Relaxed structures: Fm-3m ScSb(100) on Fm-3m LiI(100)

1 cell of ScSb(100) on 1 of LiI(100), with [01-1] along [011]; the film is strained by +1.7% and +1.7% in the plane and −0.4% along its normal. The learned potential PET-MAD placed the film on the substrate, for up to three pairs of terminations. DFT then relaxed up to 6 Å on each side of the interface, with the rest of the substrate held and the rest of the film rigid, and the same atoms of each slab alone.

The interface (7 I, 7 Li, 4 Sb and 4 Sc atoms), relaxed in r2SCAN+rVV10:
22
Lattice="4.2215 0 0 0 4.2215 0 0 0 43.2" pbc="T T F"
I 2.116 2.107 6.745
Li 0.005 0.001 7.011
Li 2.124 2.118 9.673
I 0.003 4.219 9.805
Li 0 0 12.723
I 2.111 2.111 12.723
I 0 0 15.708
Li 2.111 2.111 15.708
Li 0 0 18.693
I 2.111 2.111 18.693
Li 2.098 2.115 21.598
I 4.216 0.002 21.661
I 2.098 2.118 24.601
Li 4.204 0.006 24.717
Sb 4.207 0.009 27.587
Sc 2.096 2.12 27.689
Sc 4.207 0.01 30.51
Sb 2.096 2.12 30.58
Sb 4.206 0.009 33.431
Sc 2.098 2.12 33.515
Sc 4.205 0.014 36.247
Sb 2.097 2.122 36.52

The strained slab of Fm-3m ScSb(100) alone (4 Sb and 4 Sc atoms), relaxed in r2SCAN+rVV10:
8
Lattice="4.2215 0 0 0 4.2215 0 0 0 22.4" pbc="T T F"
Sb 4.208 0.011 6.703
Sc 2.097 2.122 6.959
Sc 4.209 0.008 9.682
Sb 2.098 2.119 9.795
Sb 4.209 0.004 12.626
Sc 2.101 2.115 12.71
Sc 4.207 0.009 15.442
Sb 2.099 2.117 15.716
